Relaxed structures: Fm-3m PbSe(110) on P21/m TiS3(001)

2 cells of PbSe(110) on 3 of TiS3(001), with [001] along [1-10]; the film is strained by −0.6% and −4.1% in the plane and +2.6% along its normal. The learned potential PET-MAD placed the film on the substrate, for up to three pairs of terminations. DFT then relaxed up to 6 Å on each side of the interface, with the rest of the substrate held and the rest of the film rigid, and the same atoms of each slab alone.

The interface (22 Pb, 54 S, 22 Se and 18 Ti atoms), relaxed in r2SCAN+rVV10:
116
Lattice="3.4028 4.9879 0 -6.8057 4.9879 0 0 0 61.44" pbc="T T F"
S -2.558 1.92 6.557
S 0.845 1.92 6.557
S -5.95 4.876 6.553
S -2.547 4.876 6.553
S 0.856 4.876 6.553
S -2.558 6.908 6.557
Ti -0.851 0.904 8.053
Ti -4.253 5.892 8.053
Ti -0.85 5.892 8.053
S -4.253 3.399 8.953
S -0.85 3.399 8.953
S -4.253 8.387 8.953
S -5.954 5.888 9.817
S -2.551 5.888 9.817
S 0.852 5.888 9.817
Ti -2.552 3.394 10.713
Ti 0.851 3.394 10.713
Ti -2.552 8.382 10.713
S -0.851 2.369 12.201
S -4.253 4.398 12.229
S -0.851 4.398 12.229
S 2.552 4.398 12.229
S -4.253 7.357 12.201
S -0.851 7.357 12.201
S -2.552 3.06 15.29
S 0.851 3.06 15.29
S -5.955 6.018 15.263
S -2.552 6.018 15.263
S 0.851 6.018 15.263
S -2.552 8.047 15.29
Ti -0.851 2.034 16.779
Ti -4.253 7.022 16.779
Ti -0.851 7.022 16.779
S -4.253 4.532 17.676
S -0.851 4.532 17.676
S 2.552 4.532 17.676
S -2.552 2.034 18.552
S 0.851 2.034 18.552
S -2.552 7.022 18.552
Ti -5.955 4.531 19.449
Ti -2.552 4.531 19.449
Ti 0.851 4.531 19.449
S -4.253 3.506 20.938
S -0.851 3.506 20.938
S -4.253 8.494 20.938
S -4.253 5.535 20.965
S -0.851 5.535 20.965
S 2.552 5.535 20.965
S -2.552 2.167 24
S 0.851 2.167 24
S -2.552 4.196 24.027
S 0.851 4.196 24.027
S -2.552 7.155 24
S -2.552 9.184 24.027
Ti -4.253 3.171 25.516
Ti -0.851 3.171 25.516
Ti -4.253 8.159 25.516
S -0.851 0.681 26.411
S -4.251 5.665 26.41
S -0.852 5.67 26.409
S -2.553 3.172 27.288
S 0.85 3.172 27.287
S -2.551 8.16 27.288
Ti -5.949 5.677 28.173
Ti -2.549 5.67 28.183
Ti 0.842 5.659 28.176
S -0.867 1.702 29.676
S -0.857 4.648 29.684
S 2.568 4.644 29.67
S -4.259 4.655 29.689
S -4.25 6.689 29.682
S -0.843 6.681 29.691
Se 0.881 3.29 32.835
Pb -0.771 0.9 32.933
Pb -4.175 3.386 32.884
Se -2.524 5.782 32.865
Pb -0.796 4.568 34.845
Pb -4.208 7.072 34.844
Se -2.526 2.076 34.908
Se -5.907 4.562 34.905
Pb -0.806 0.838 37.304
Pb -4.208 3.334 37.3
Se 0.884 3.3 37.283
Se -2.518 5.795 37.279
Se -2.515 2.066 39.428
Se -5.918 4.559 39.428
Pb -0.814 4.559 39.428
Pb -4.217 7.053 39.428
Pb -0.814 0.819 41.656
Pb -4.217 3.313 41.656
Se 0.888 3.313 41.656
Se -2.515 5.806 41.656
Se -2.515 2.066 43.884
Se -5.918 4.559 43.884
Pb -0.814 4.559 43.884
Pb -4.217 7.053 43.884
Pb -0.814 0.819 46.112
Pb -4.217 3.313 46.112
Se 0.888 3.313 46.112
Se -2.515 5.806 46.112
Se -2.515 2.066 48.34
Se -5.918 4.559 48.34
Pb -0.814 4.559 48.34
Pb -4.217 7.053 48.34
Pb -0.813 0.828 50.469
Pb -4.216 3.322 50.469
Se 0.888 3.3 50.461
Se -2.515 5.794 50.461
Se -2.539 2.065 52.911
Se -5.941 4.559 52.911
Pb -0.806 4.556 52.916
Pb -4.209 7.05 52.916
Pb -0.754 0.953 54.889
Se 0.855 3.252 54.904
Pb -4.157 3.447 54.889
Se -2.548 5.747 54.904

The strained slab of Fm-3m PbSe(110) alone (22 Pb and 22 Se atoms), relaxed in r2SCAN+rVV10:
44
Lattice="3.4028 4.9879 0 -6.8057 4.9879 0 0 0 35.84" pbc="T T F"
Se 0.918 3.366 6.871
Se -2.515 5.797 6.873
Pb -0.866 0.731 6.951
Pb -4.134 3.441 6.951
Se -2.499 2.088 8.908
Se -5.902 4.58 8.923
Pb -0.797 4.582 8.878
Pb -4.202 7.075 8.869
Se 0.893 3.315 11.322
Se -2.491 5.844 11.321
Pb -0.781 0.869 11.358
Pb -4.215 3.309 11.357
Se -2.5 2.086 13.471
Se -5.903 4.579 13.471
Pb -0.799 4.579 13.471
Pb -4.201 7.073 13.471
Pb -0.799 0.839 15.7
Pb -4.202 3.332 15.7
Se 0.903 3.333 15.7
Se -2.5 5.826 15.7
Se -2.5 2.086 17.928
Se -5.903 4.579 17.928
Pb -0.799 4.579 17.928
Pb -4.201 7.073 17.928
Pb -0.799 0.839 20.156
Pb -4.202 3.332 20.156
Se 0.903 3.333 20.156
Se -2.5 5.826 20.156
Se -2.5 2.086 22.384
Se -5.903 4.579 22.384
Pb -0.799 4.579 22.384
Pb -4.201 7.073 22.384
Pb -0.798 0.848 24.513
Pb -4.2 3.342 24.513
Se 0.903 3.32 24.504
Se -2.499 5.814 24.504
Se -2.524 2.084 26.955
Se -5.926 4.578 26.955
Pb -0.791 4.576 26.96
Pb -4.194 7.07 26.96
Pb -0.739 0.973 28.933
Se 0.87 3.272 28.948
Pb -4.142 3.466 28.933
Se -2.533 5.766 28.948
